Relaxed point defects in GeAsSe (Pnna)

Each is one defect in a periodic cell, named by the atoms that it adds and removes. Nearby atoms may have rearranged, and its site needn't be the most stable one. Unless it was free, the lattice is the bulk crystal's, which may come from another functional.

One interstitial Cu atom (As16CuGe16Se16, charge +1), loosely relaxed in r2SCAN+rVV10:
49
Lattice="10.1707 0 0 0 10.1881 0 0 0 11.9069" pbc="T T T"
Cu 3.807 10.182 0.422
Se 2.247 1.501 1.313
Se 7.24 1.607 1.337
Se 0.421 8.543 1.315
Se 5.4 8.668 1.275
As 2.972 5.916 1.546
As 8.066 5.902 1.516
As 4.718 4.19 1.565
As 9.803 4.189 1.567
Ge 6.367 0.021 2.845
Ge 1.265 10.129 2.849
Ge 3.632 2.541 3.026
Ge 8.671 2.547 2.997
Ge 4.021 7.615 2.983
Ge 9.142 7.589 2.951
Ge 6.39 5.076 3.148
Ge 1.282 5.088 3.164
As 9.748 0.85 4.41
As 8.024 9.246 4.39
As 2.932 9.26 4.446
As 4.681 0.852 4.456
Se 2.154 3.463 4.637
Se 5.523 6.733 4.597
Se 7.283 3.52 4.674
Se 0.362 6.664 4.657
Se 2.885 6.682 7.25
Se 7.963 6.68 7.246
Se 4.698 3.508 7.266
Se 9.802 3.51 7.264
As 2.105 0.925 7.451
As 7.26 0.931 7.51
As 0.376 9.333 7.501
As 5.537 9.337 7.452
Ge 8.88 5.103 8.737
Ge 3.789 5.103 8.757
Ge 1.034 2.567 8.947
Ge 6.145 2.591 8.926
Ge 1.455 7.638 8.899
Ge 6.568 7.649 8.917
Ge 3.807 0.022 8.976
Ge 8.888 0.013 9.124
As 0.354 5.996 10.349
As 5.453 5.991 10.346
As 2.102 4.272 10.371
As 7.202 4.27 10.369
Se 4.585 1.642 10.537
Se 3.016 8.58 10.513
Se 9.802 1.599 10.614
Se 7.964 8.607 10.594

One interstitial Cu atom (As16CuGe16Se16, charge +3), relaxed in r2SCAN+rVV10:
49
Lattice="10.1707 0 0 0 10.1881 0 0 0 11.9069" pbc="T T T"
Cu 3.846 0.017 0.425
Se 2.211 1.481 1.344
Se 7.225 1.538 1.317
Se 0.475 8.462 1.313
Se 5.369 8.601 1.323
As 8.046 5.85 1.531
As 4.716 4.123 1.61
As 9.79 4.143 1.578
As 2.975 5.864 1.589
Ge 9.131 7.545 2.929
Ge 1.259 10.066 2.864
Ge 6.354 10.164 2.858
Ge 8.658 2.478 2.986
Ge 3.634 2.472 3.067
Ge 3.996 7.542 3.057
Ge 1.266 5.034 3.177
Ge 6.383 5.004 3.183
As 9.748 0.802 4.411
As 8.028 9.207 4.371
As 4.687 0.793 4.502
As 2.915 9.228 4.477
Se 5.529 6.665 4.64
Se 2.142 3.413 4.657
Se 7.284 3.429 4.68
Se 0.326 6.616 4.653
Se 9.842 3.658 7.245
Se 2.903 6.75 7.256
Se 8.049 6.843 7.315
Se 4.732 3.542 7.356
As 2.128 0.993 7.469
As 7.319 1.024 7.536
As 0.38 9.419 7.481
As 5.589 9.437 7.457
Ge 3.829 5.206 8.778
Ge 8.922 5.206 8.772
Ge 1.082 2.699 8.919
Ge 1.462 7.734 8.886
Ge 3.847 0.104 8.965
Ge 6.213 2.648 8.995
Ge 6.639 7.801 8.967
Ge 8.949 0.133 9.15
As 5.512 6.097 10.336
As 2.142 4.372 10.383
As 7.24 4.36 10.407
As 0.399 6.102 10.369
Se 3.074 8.623 10.477
Se 4.557 1.725 10.569
Se 9.873 1.736 10.605
Se 7.968 8.814 10.677

One interstitial Cu atom (As16CuGe16Se16, charge -1), relaxed in r2SCAN+rVV10:
49
Lattice="10.1707 0 0 0 10.1881 0 0 0 11.9069" pbc="T T T"
Cu 3.641 10.13 0.416
Se 2.167 1.543 1.336
As 4.644 4.365 1.275
Se 0.385 8.64 1.348
Se 7.169 1.57 1.446
Se 5.369 8.752 1.366
As 8.155 5.919 1.461
As 2.889 6.056 1.454
As 9.818 4.132 1.564
Ge 1.267 0.004 2.915
Ge 3.878 2.51 2.938
Ge 6.319 5.11 2.924
Ge 8.638 2.552 3.034
Ge 3.951 7.648 2.983
Ge 9.158 7.598 2.963
Ge 6.291 0.035 3.053
Ge 1.339 5.062 3.106
As 9.735 0.891 4.478
Se 2.294 3.492 4.547
Se 5.495 6.689 4.504
As 2.877 9.218 4.521
As 8.056 9.224 4.45
Se 7.179 3.611 4.579
Se 0.366 6.603 4.624
As 4.624 0.75 4.76
As 5.631 9.462 7.2
Se 9.833 3.623 7.331
As 2.094 0.961 7.446
Se 4.774 3.623 7.381
Se 2.988 6.661 7.372
Se 7.929 6.729 7.367
As 7.352 1.013 7.479
As 0.395 9.325 7.489
Ge 3.921 0.049 8.816
Ge 8.867 5.177 8.837
Ge 1.513 7.688 8.927
Ge 1.06 2.608 8.962
Ge 6.23 2.604 8.963
Ge 3.887 5.136 8.983
Ge 6.419 7.744 9.033
Ge 8.913 0.013 9.123
As 0.401 6.07 10.398
Se 3.189 8.598 10.438
Se 4.668 1.581 10.497
As 7.303 4.193 10.488
As 2.086 4.281 10.452
Se 9.856 1.595 10.612
As 5.561 5.905 10.632
Se 8.069 8.636 10.64

One interstitial Cu atom (As16CuGe16Se16, atomic moments summing to 0.6 μB), loosely relaxed in r2SCAN+rVV10:
49
Lattice="10.1707 0 0 0 10.1881 0 0 0 11.9069" pbc="T T T"
Cu 3.647 10.124 0.444
Se 2.182 1.554 1.344
Se 0.407 8.602 1.328
Se 5.377 8.717 1.324
Se 7.209 1.605 1.389
As 4.696 4.298 1.433
As 8.121 5.917 1.498
As 2.941 5.993 1.517
As 9.822 4.162 1.569
Ge 6.336 0.036 2.941
Ge 1.262 10.167 2.893
Ge 3.757 2.54 2.99
Ge 8.656 2.56 3.022
Ge 6.363 5.113 3.049
Ge 3.985 7.645 3
Ge 9.153 7.609 2.956
Ge 1.311 5.084 3.144
As 8.036 9.243 4.427
As 9.738 0.879 4.451
As 2.906 9.257 4.499
As 4.658 0.804 4.602
Se 2.239 3.49 4.599
Se 7.244 3.583 4.637
Se 0.365 6.651 4.642
Se 5.517 6.732 4.562
Se 4.746 3.57 7.34
Se 9.834 3.572 7.319
Se 2.935 6.683 7.309
Se 7.966 6.709 7.315
As 5.604 9.406 7.349
As 2.12 0.953 7.478
As 7.322 0.98 7.501
As 0.397 9.348 7.491
Ge 8.889 5.147 8.806
Ge 3.889 0.045 8.921
Ge 3.841 5.135 8.869
Ge 1.488 7.679 8.909
Ge 1.067 2.604 8.981
Ge 6.201 2.604 8.958
Ge 6.531 7.709 8.972
Ge 8.927 0.043 9.13
As 7.258 4.245 10.441
As 2.116 4.292 10.436
As 0.399 6.047 10.379
Se 4.668 1.612 10.541
As 5.519 5.967 10.473
Se 3.125 8.576 10.474
Se 9.851 1.614 10.641
Se 8.022 8.655 10.618

One interstitial Cu atom (As16CuGe16Se16, charge +2, atomic moments summing to 0.7 μB), loosely relaxed in r2SCAN+rVV10:
49
Lattice="10.1707 0 0 0 10.1881 0 0 0 11.9069" pbc="T T T"
Cu 3.81 0.003 0.444
Se 2.221 1.52 1.344
Se 7.256 1.569 1.315
Se 0.457 8.521 1.327
Se 5.4 8.636 1.306
As 8.073 5.897 1.54
As 4.716 4.176 1.59
As 9.81 4.181 1.576
As 2.974 5.907 1.573
Ge 6.368 0.016 2.85
Ge 1.263 10.118 2.873
Ge 8.671 2.525 2.985
Ge 4 7.596 3.028
Ge 9.148 7.587 2.959
Ge 3.65 2.522 3.052
Ge 1.283 5.075 3.183
Ge 6.389 5.061 3.164
As 9.754 0.853 4.424
As 8.03 9.252 4.386
As 4.705 0.845 4.488
As 2.936 9.274 4.471
Se 2.165 3.448 4.649
Se 5.525 6.716 4.62
Se 7.288 3.489 4.668
Se 0.357 6.656 4.67
Se 4.717 3.528 7.34
Se 9.818 3.582 7.278
Se 2.898 6.721 7.257
Se 8.001 6.757 7.286
As 2.128 0.956 7.489
As 7.307 0.978 7.539
As 0.384 9.383 7.485
As 5.574 9.391 7.451
Ge 3.82 5.177 8.784
Ge 8.9 5.162 8.768
Ge 1.465 7.701 8.891
Ge 6.608 7.734 8.948
Ge 3.852 0.055 8.981
Ge 1.065 2.64 8.952
Ge 6.204 2.626 8.978
Ge 8.945 0.082 9.15
As 2.128 4.332 10.387
As 7.227 4.326 10.409
As 0.389 6.062 10.356
As 5.491 6.058 10.36
Se 3.06 8.594 10.499
Se 4.581 1.691 10.562
Se 9.853 1.674 10.634
Se 7.976 8.724 10.639
